Relaxed crystal structures

Rb2Zn3GeAs4 (C222), relaxed in r2SCAN:
{"group": "C222", "cell": {"a": 5.804, "b": 14.791, "c": 5.795}, "sites": [["Rb", "4k", 0.25, 0.25, 0.2486], ["Zn", "2a", 0, 0, 0], ["Zn", "2b", 0, 0.5, 0], ["Zn", "2c", 0.5, 0, 0.5], ["Ge", "2d", 0, 0, 0.5], ["As", "8l", 0.242, 0.1024, 0.7419]]}

Mg2ZnSb2 (P3m1), relaxed in r2SCAN:
{"group": "P3m1", "cell": {"a": 4.437, "c": 7.246}, "sites": [["Mg", "1a", 0, 0, 0], ["Mg", "1b", "1/3", "2/3", 0.3668], ["Zn", "1c", "2/3", "1/3", 0.7526], ["Sb", "1a", 0, 0, 0.6124], ["Sb", "1c", "2/3", "1/3", 0.1493]]}

CeCuZnP2 (P3m1), relaxed in r2SCAN:
{"group": "P3m1", "cell": {"a": 4.024, "c": 6.73}, "sites": [["Ce", "1a", 0, 0, 0], ["Cu", "1b", "1/3", "2/3", 0.3496], ["Zn", "1c", "2/3", "1/3", 0.6105], ["P", "1b", "1/3", "2/3", 0.7201], ["P", "1c", "2/3", "1/3", 0.2543]]}
